Relaxed structures from a DFT study of Ge on Zr's site next to interstitial O in ZrO2 (P21/c); on the O site with 3 Zr at 2.05 to 2.16 Å

They can include metastable forms, forms that only their symmetry keeps from distorting, and reference structures, such as a clean host or a free molecule. Many lattices were held, and may come from another functional. Learned potentials proposed many of the starting structures, and made any amorphous part.

A supercell with the defect (1 Ge, 97 O and 47 Zr atoms, charge +2), relaxed in r2SCAN:
145
Lattice="-4.2917 -10.4497 -5.2508 4.2917 -10.4497 5.2508 -11.1685 5.2249 5.2802" pbc="T T T"
Zr -3.415 -10.211 -3.723
O -4.982 -9.083 -2.712
O -4.504 -11.774 -2.479
O -4.476 -6.52 -2.481
O -2.612 -14.766 -1.85
O -2.574 -4.259 -1.9
O -7.756 -9.461 -1.831
O -2.623 -9.504 -1.844
Zr -6.059 -10.648 -1.496
Zr -6.027 -5.347 -1.494
Zr -3.827 -13.286 -1.097
Zr -9.127 -8.147 -1.105
Zr -3.841 -8.025 -1.083
O -2.122 -17.34 -0.757
O -2.121 -12.15 -0.781
O -7.268 -12.139 -0.77
O -12.406 -6.971 -0.77
O -2.125 -6.903 -0.783
O -7.362 -6.885 -0.72
O -0.204 -14.376 -0.157
O -0.236 -19.618 -0.128
O -5.405 -14.394 -0.107
O -10.583 -9.248 -0.099
O -5.443 -9.15 -0.052
O -0.232 -9.179 -0.143
O -10.536 -4.004 -0.089
O -0.249 -3.979 -0.104
O -5.343 -3.906 -0.115
O -4.925 -11.709 0.141
O -10.085 -6.558 0.149
O -4.93 -6.532 0.174
O -7.448 -5.881 0.363
O -3.027 -13.995 0.78
O -3.041 -8.755 0.782
O -8.235 -8.745 0.789
O -13.356 -3.507 0.824
O -8.225 -3.485 0.808
O -3.026 -3.525 0.775
Zr -1.335 -18.037 1.126
Zr -6.487 -12.851 1.126
Zr -1.325 -12.84 1.084
Zr -1.336 -7.633 1.099
Zr -11.647 -2.405 1.13
Zr -6.499 -2.361 1.078
Zr -1.334 -2.38 1.124
Zr -6.516 -7.701 1.203
Zr -11.699 -7.613 1.151
Zr -4.244 -15.461 1.535
Zr 0.947 -15.406 1.476
Zr 0.919 -10.256 1.497
Zr -9.418 -5.044 1.466
Zr -4.237 -4.994 1.507
Zr 0.884 -5.024 1.528
Zr -4.235 0.231 1.518
Zr -9.41 -10.28 1.556
Zr -4.23 -10.228 1.559
O -2.532 -11.352 1.834
O -7.677 -11.341 1.843
O -7.7 -0.912 1.843
O -2.571 -16.625 1.925
O -2.591 -6.168 1.859
O -12.9 -6.12 1.852
O -2.553 -0.903 1.872
O -5.819 -14.346 2.526
O -0.665 -14.336 2.499
O -10.957 -9.092 2.519
O -0.652 -9.112 2.492
O -10.873 -3.901 2.518
O -5.885 -3.859 2.515
O -0.678 -3.883 2.519
O -5.857 1.305 2.513
O -5.786 -9.048 2.586
O -0.18 -11.786 2.721
O -8.16 -7.131 2.727
O -0.22 -6.56 2.739
O -5.339 -1.342 2.749
O -5.356 -17.053 2.765
O -10.516 -11.794 2.777
O -5.356 -11.783 2.765
O -10.612 -6.525 2.75
O -5.658 -6.34 2.821
O -10.513 -1.353 2.774
O -8.444 -4.424 3.261
O -8.641 -14.807 3.45
O -3.456 -14.737 3.402
O -3.471 -9.525 3.439
O 1.709 -9.511 3.361
O -3.491 -4.307 3.394
O -8.678 -9.646 3.479
O -8.646 0.864 3.451
Ge -6.815 -5.105 3.645
Zr -6.934 -15.912 3.742
Zr -1.765 -10.643 3.721
Zr -1.778 -5.442 3.737
Zr -6.946 -0.268 3.736
Zr -12.072 -10.66 3.769
Zr -6.933 -10.693 3.772
Zr -12.118 -5.435 3.759
Zr -12.077 -0.227 3.76
Zr 0.504 -13.246 4.132
Zr 0.491 -8.054 4.142
Zr -9.812 -8.028 4.068
O -7.872 -6.728 4.135
Zr -9.817 -2.862 4.146
Zr -9.829 -13.293 4.164
Zr -4.68 -13.275 4.159
Zr -4.721 -8.024 4.232
Zr -4.641 -2.81 4.16
Zr -9.835 2.376 4.204
O -8.109 -1.783 4.449
O -8.094 -12.215 4.467
O -2.97 -12.149 4.454
O 2.183 -12.119 4.473
O -3.018 -6.9 4.484
O -1.087 -9.153 5.129
O -6.236 -4.136 5.053
O -6.275 -9.215 5.181
O -10.928 -11.704 5.41
O -5.781 -11.748 5.397
O -0.623 -11.689 5.359
O -10.901 -6.502 5.361
O -0.64 -6.489 5.37
O -10.904 -1.317 5.381
O -5.801 -1.346 5.4
O -10.942 3.948 5.426
O -5.71 -6.648 5.553
O -3.896 -8.778 6.044
O 1.27 -8.756 6.018
O -9.02 -8.641 5.954
O -9.026 -3.587 5.973
O -3.948 -3.506 6.059
O -9.079 1.692 6.084
Zr -2.193 -7.628 6.348
Zr -7.385 -2.41 6.39
Zr -7.276 -7.659 6.459
Zr -5.11 -10.256 6.796
Zr -5.096 -5.066 6.793
O -8.527 -11.314 7.073
O -8.512 -6.133 7.05
O -3.38 -6.137 7.108
O -8.568 -0.944 7.112
O -6.664 -3.891 7.739
O -6.668 -9.106 7.807
O -6.214 -6.569 8.088
Zr -7.775 -5.429 9.007
